Relaxed structures from a DFT study of NO adsorbed on Si-terminated tetragonal MoSi2(112)

They can include metastable forms and reference structures, such as a clean host or a free molecule. Learned potentials proposed many of the starting structures, and made any amorphous part.

A slab (Mo24NOSi60), relaxed in rev-vdW-DF2 with the first 48 atoms held:
86
Lattice="12.8556 0 0 -3.222 9.6417 0 0 0 22.5" pbc="T T F"
Si 3.178 3.18 6
Si 9.606 3.18 6
Si -0.039 6.394 6
Si 6.389 6.394 6
Si 3.172 9.608 6
Si 9.6 9.608 6
Si 5.609 2.397 6.673
Si 12.036 2.397 6.673
Si 2.392 5.611 6.673
Si 8.82 5.611 6.673
Si -0.825 8.825 6.673
Si 5.603 8.825 6.673
Mo 1.581 1.583 7.321
Mo 8.009 1.583 7.321
Mo 4.793 4.797 7.321
Mo 11.22 4.797 7.321
Mo 1.576 8.011 7.321
Mo 8.004 8.011 7.321
Si 3.982 0.769 7.968
Si 10.41 0.769 7.968
Si 0.765 3.983 7.968
Si 7.193 3.983 7.968
Si 3.977 7.197 7.968
Si 10.404 7.197 7.968
Si 3.196 3.199 8.641
Si 9.624 3.199 8.641
Si -0.02 6.413 8.641
Si 6.407 6.413 8.641
Si 3.191 9.627 8.641
Si 9.619 9.627 8.641
Mo 5.597 2.385 9.289
Mo 12.024 2.385 9.289
Mo 2.38 5.599 9.289
Mo 8.808 5.599 9.289
Mo -0.836 8.813 9.289
Mo 5.591 8.813 9.289
Si 1.57 1.571 9.937
Si 7.997 1.571 9.937
Si 4.781 4.785 9.937
Si 11.209 4.785 9.937
Si 1.564 7.999 9.937
Si 7.992 7.999 9.937
Si 4 0.787 10.609
Si 10.428 0.787 10.609
Si 0.784 4.001 10.609
Si 7.212 4.001 10.609
Si 3.995 7.215 10.609
Si 10.423 7.215 10.609
Mo 3.183 3.184 11.254
Mo 9.619 3.188 11.28
Mo -0.026 6.406 11.254
Mo 6.403 6.406 11.268
Mo 3.181 9.615 11.254
Mo 9.607 9.616 11.281
Si 5.582 2.423 11.846
Si 2.417 5.617 11.842
Si -0.803 8.816 11.843
Si 5.606 8.821 11.847
Si 12.035 2.387 11.865
Si 8.808 5.612 11.871
Si 7.964 1.522 12.573
Si -1.571 4.831 12.551
Si 1.572 1.587 12.749
Si 8.023 7.984 12.725
Si 4.776 4.786 12.787
Si 1.565 8.013 12.771
Mo 0.813 4.016 13.144
Mo 4.016 0.807 13.164
Mo 10.452 0.841 13.206
Mo 7.244 4.026 13.183
Mo -2.408 7.216 13.18
Mo 4.016 7.237 13.167
Si 3.198 3.192 13.858
Si 6.423 6.337 13.876
Si -0.062 6.406 13.865
Si 3.207 9.57 13.87
Si 9.561 9.617 13.9
Si 9.28 2.856 14.026
Si 5.817 2.29 14.308
Si 2.341 5.744 14.303
Si 5.904 8.668 14.31
Si -0.932 9.044 14.294
Si -0.848 2.68 14.426
Si 9.241 5.392 14.401
N 9.905 3.93 15.275
O 11.293 3.677 15.654

A slab (Mo24NOSi60), relaxed in rev-vdW-DF2 with the first 48 atoms held:
86
Lattice="12.8556 0 0 -3.222 9.6417 0 0 0 22.5" pbc="T T F"
Si 3.178 3.18 6
Si 9.606 3.18 6
Si -0.039 6.394 6
Si 6.389 6.394 6
Si 3.172 9.608 6
Si 9.6 9.608 6
Si 5.609 2.397 6.673
Si 12.036 2.397 6.673
Si 2.392 5.611 6.673
Si 8.82 5.611 6.673
Si -0.825 8.825 6.673
Si 5.603 8.825 6.673
Mo 1.581 1.583 7.321
Mo 8.009 1.583 7.321
Mo 4.793 4.797 7.321
Mo 11.22 4.797 7.321
Mo 1.576 8.011 7.321
Mo 8.004 8.011 7.321
Si 3.982 0.769 7.968
Si 10.41 0.769 7.968
Si 0.765 3.983 7.968
Si 7.193 3.983 7.968
Si 3.977 7.197 7.968
Si 10.404 7.197 7.968
Si 3.196 3.199 8.641
Si 9.624 3.199 8.641
Si -0.02 6.413 8.641
Si 6.407 6.413 8.641
Si 3.191 9.627 8.641
Si 9.619 9.627 8.641
Mo 5.597 2.385 9.289
Mo 12.024 2.385 9.289
Mo 2.38 5.599 9.289
Mo 8.808 5.599 9.289
Mo -0.836 8.813 9.289
Mo 5.591 8.813 9.289
Si 1.57 1.571 9.937
Si 7.997 1.571 9.937
Si 4.781 4.785 9.937
Si 11.209 4.785 9.937
Si 1.564 7.999 9.937
Si 7.992 7.999 9.937
Si 4 0.787 10.609
Si 10.428 0.787 10.609
Si 0.784 4.001 10.609
Si 7.212 4.001 10.609
Si 3.995 7.215 10.609
Si 10.423 7.215 10.609
Mo 3.192 3.183 11.257
Mo 9.616 3.189 11.281
Mo -0.032 6.403 11.27
Mo 6.398 6.405 11.264
Mo 3.188 9.618 11.27
Mo 9.611 9.624 11.28
Si 5.614 2.398 11.85
Si 2.393 5.617 11.842
Si 12.024 2.414 11.877
Si 8.83 5.613 11.866
Si -0.823 8.824 11.85
Si 5.605 8.829 11.855
Si 1.627 1.575 12.654
Si 8.01 1.584 12.732
Si 4.781 4.783 12.715
Si 1.586 8.003 12.73
Si 8.005 8.028 12.679
Si 11.243 4.813 12.752
Mo 4.025 0.808 13.171
Mo 10.464 0.803 13.208
Mo 0.816 4.004 13.16
Mo 7.205 4.027 13.165
Mo 4.018 7.228 13.167
Mo -2.42 7.256 13.161
Si 3.201 3.158 13.858
Si 9.54 3.477 13.892
Si 0.005 6.365 13.87
Si 6.386 6.392 13.853
Si 3.214 9.615 13.865
Si 9.644 9.575 13.875
Si 5.694 2.404 14.347
Si 2.548 5.542 14.313
Si -0.644 8.741 14.329
Si 8.74 5.845 14.389
Si 5.691 8.789 14.355
Si -0.373 2.228 14.45
N 10.313 2.171 14.781
O 11.389 2.436 15.746

A slab (Mo24NOSi60), relaxed in rev-vdW-DF2 with the first 48 atoms held:
86
Lattice="12.8556 0 0 -3.222 9.6417 0 0 0 22.5" pbc="T T F"
Si 3.178 3.18 6
Si 9.606 3.18 6
Si -0.039 6.394 6
Si 6.389 6.394 6
Si 3.172 9.608 6
Si 9.6 9.608 6
Si 5.609 2.397 6.673
Si 12.036 2.397 6.673
Si 2.392 5.611 6.673
Si 8.82 5.611 6.673
Si -0.825 8.825 6.673
Si 5.603 8.825 6.673
Mo 1.581 1.583 7.321
Mo 8.009 1.583 7.321
Mo 4.793 4.797 7.321
Mo 11.22 4.797 7.321
Mo 1.576 8.011 7.321
Mo 8.004 8.011 7.321
Si 3.982 0.769 7.968
Si 10.41 0.769 7.968
Si 0.765 3.983 7.968
Si 7.193 3.983 7.968
Si 3.977 7.197 7.968
Si 10.404 7.197 7.968
Si 3.196 3.199 8.641
Si 9.624 3.199 8.641
Si -0.02 6.413 8.641
Si 6.407 6.413 8.641
Si 3.191 9.627 8.641
Si 9.619 9.627 8.641
Mo 5.597 2.385 9.289
Mo 12.024 2.385 9.289
Mo 2.38 5.599 9.289
Mo 8.808 5.599 9.289
Mo -0.836 8.813 9.289
Mo 5.591 8.813 9.289
Si 1.57 1.571 9.937
Si 7.997 1.571 9.937
Si 4.781 4.785 9.937
Si 11.209 4.785 9.937
Si 1.564 7.999 9.937
Si 7.992 7.999 9.937
Si 4 0.787 10.609
Si 10.428 0.787 10.609
Si 0.784 4.001 10.609
Si 7.212 4.001 10.609
Si 3.995 7.215 10.609
Si 10.423 7.215 10.609
Mo 9.62 9.636 11.232
Mo 3.193 3.2 11.285
Mo 9.611 3.18 11.269
Mo -0.03 6.402 11.276
Mo 6.411 6.429 11.322
Mo 3.176 9.61 11.274
Si 2.391 5.586 11.849
Si 5.615 2.385 11.874
Si 12.03 2.393 11.857
Si 8.872 5.543 11.86
Si -0.83 8.812 11.86
Si 5.534 8.885 11.864
Si 4.798 4.816 12.441
Si 8.097 8.12 12.472
Si 1.546 1.572 12.688
Si 1.557 8.038 12.705
Si 8.004 1.543 12.83
Si 11.184 4.798 12.774
Mo 4.002 0.801 13.155
Mo 10.454 0.781 13.164
Mo 0.821 4.006 13.198
Mo 7.19 4.011 13.174
Mo 3.989 7.183 13.192
Mo 10.397 7.252 13.157
Si 12.787 0.019 13.863
Si 9.502 3.207 13.914
Si -0.175 6.452 13.884
Si 3.207 9.561 13.907
Si 3.065 3.053 13.988
Si 8.113 6.252 14.074
Si 6.245 8.104 14.084
Si 11.881 2.634 14.318
Si 2.132 5.936 14.278
Si -0.948 9.068 14.326
Si 5.625 2.432 14.369
Si 5.555 5.546 14.55
N 4.352 3.374 15.235
O 4.686 4.692 15.776

A slab (Mo24NOSi60), relaxed in rev-vdW-DF2 with the first 48 atoms held:
86
Lattice="12.8556 0 0 -3.222 9.6417 0 0 0 22.5" pbc="T T F"
Si 3.178 3.18 6
Si 9.606 3.18 6
Si -0.039 6.394 6
Si 6.389 6.394 6
Si 3.172 9.608 6
Si 9.6 9.608 6
Si 5.609 2.397 6.673
Si 12.036 2.397 6.673
Si 2.392 5.611 6.673
Si 8.82 5.611 6.673
Si -0.825 8.825 6.673
Si 5.603 8.825 6.673
Mo 1.581 1.583 7.321
Mo 8.009 1.583 7.321
Mo 4.793 4.797 7.321
Mo 11.22 4.797 7.321
Mo 1.576 8.011 7.321
Mo 8.004 8.011 7.321
Si 3.982 0.769 7.968
Si 10.41 0.769 7.968
Si 0.765 3.983 7.968
Si 7.193 3.983 7.968
Si 3.977 7.197 7.968
Si 10.404 7.197 7.968
Si 3.196 3.199 8.641
Si 9.624 3.199 8.641
Si -0.02 6.413 8.641
Si 6.407 6.413 8.641
Si 3.191 9.627 8.641
Si 9.619 9.627 8.641
Mo 5.597 2.385 9.289
Mo 12.024 2.385 9.289
Mo 2.38 5.599 9.289
Mo 8.808 5.599 9.289
Mo -0.836 8.813 9.289
Mo 5.591 8.813 9.289
Si 1.57 1.571 9.937
Si 7.997 1.571 9.937
Si 4.781 4.785 9.937
Si 11.209 4.785 9.937
Si 1.564 7.999 9.937
Si 7.992 7.999 9.937
Si 4 0.787 10.609
Si 10.428 0.787 10.609
Si 0.784 4.001 10.609
Si 7.212 4.001 10.609
Si 3.995 7.215 10.609
Si 10.423 7.215 10.609
Mo 3.188 3.19 11.258
Mo 9.606 3.184 11.269
Mo -0.033 6.403 11.261
Mo 6.396 6.403 11.259
Mo 3.187 9.617 11.275
Mo 9.616 9.622 11.253
Si -0.801 2.401 11.847
Si 5.609 2.394 11.852
Si 2.369 5.636 11.85
Si 8.832 5.57 11.857
Si -0.811 8.834 11.852
Si 5.572 8.828 11.857
Si 4.777 4.759 12.516
Si 8.073 8.074 12.493
Si 8.037 1.551 12.734
Si 1.574 1.59 12.791
Si 11.186 4.805 12.796
Si 1.568 7.997 12.769
Mo 4.024 0.802 13.169
Mo 10.461 0.781 13.166
Mo 0.798 4.024 13.162
Mo 7.216 4.063 13.215
Mo 4.051 7.22 13.214
Mo 10.42 7.247 13.164
Si 12.832 0.01 13.863
Si 3.221 3.135 13.87
Si 9.549 3.187 13.896
Si -0.029 6.396 13.862
Si 3.204 9.524 13.893
Si 5.943 2.203 14.303
Si 11.926 2.599 14.301
Si 2.606 5.479 14.311
Si 8.455 6.168 14.3
Si 6.156 8.469 14.308
Si -0.81 8.886 14.322
Si 5.846 5.847 14.37
N 7.178 7.19 15.228
O 6.247 6.258 15.969

A slab (Mo24NOSi60), relaxed in rev-vdW-DF2 with the first 48 atoms held:
86
Lattice="12.8556 0 0 -3.222 9.6417 0 0 0 22.5" pbc="T T F"
Si 3.178 3.18 6
Si 9.606 3.18 6
Si -0.039 6.394 6
Si 6.389 6.394 6
Si 3.172 9.608 6
Si 9.6 9.608 6
Si 5.609 2.397 6.673
Si 12.036 2.397 6.673
Si 2.392 5.611 6.673
Si 8.82 5.611 6.673
Si -0.825 8.825 6.673
Si 5.603 8.825 6.673
Mo 1.581 1.583 7.321
Mo 8.009 1.583 7.321
Mo 4.793 4.797 7.321
Mo 11.22 4.797 7.321
Mo 1.576 8.011 7.321
Mo 8.004 8.011 7.321
Si 3.982 0.769 7.968
Si 10.41 0.769 7.968
Si 0.765 3.983 7.968
Si 7.193 3.983 7.968
Si 3.977 7.197 7.968
Si 10.404 7.197 7.968
Si 3.196 3.199 8.641
Si 9.624 3.199 8.641
Si -0.02 6.413 8.641
Si 6.407 6.413 8.641
Si 3.191 9.627 8.641
Si 9.619 9.627 8.641
Mo 5.597 2.385 9.289
Mo 12.024 2.385 9.289
Mo 2.38 5.599 9.289
Mo 8.808 5.599 9.289
Mo -0.836 8.813 9.289
Mo 5.591 8.813 9.289
Si 1.57 1.571 9.937
Si 7.997 1.571 9.937
Si 4.781 4.785 9.937
Si 11.209 4.785 9.937
Si 1.564 7.999 9.937
Si 7.992 7.999 9.937
Si 4 0.787 10.609
Si 10.428 0.787 10.609
Si 0.784 4.001 10.609
Si 7.212 4.001 10.609
Si 3.995 7.215 10.609
Si 10.423 7.215 10.609
Mo 3.203 3.209 11.344
Mo 9.611 3.189 11.262
Mo -0.032 6.406 11.275
Mo 6.399 6.401 11.265
Mo 3.184 9.611 11.262
Mo 9.607 9.623 11.27
Si 5.61 8.828 11.845
Si 5.61 2.394 11.861
Si 12.032 2.402 11.88
Si 2.393 5.607 11.896
Si 8.825 5.602 11.858
Si -0.836 8.82 11.854
Si 4.826 4.842 12.634
Si 1.572 8.038 12.574
Si 1.52 1.56 12.736
Si 8.02 1.563 12.7
Si 11.209 4.787 12.729
Si 8.001 8.006 12.714
Mo 4.053 0.756 13.159
Mo 10.444 0.805 13.17
Mo 0.804 4.028 13.239
Mo 7.223 4.014 13.168
Mo -2.411 7.229 13.174
Mo 4.01 7.245 13.163
Si 12.789 0 13.887
Si 3.192 2.918 13.874
Si 9.571 3.205 13.86
Si -0.095 6.424 13.872
Si 6.37 6.383 13.864
Si 3.206 9.548 13.864
Si 5.904 2.215 14.336
Si 5.712 8.826 14.331
Si -0.92 9.012 14.343
Si 11.911 2.59 14.407
Si 8.781 5.754 14.355
Si 2.21 6.167 14.505
N 1.931 4.509 14.992
O 3.176 3.766 15.318
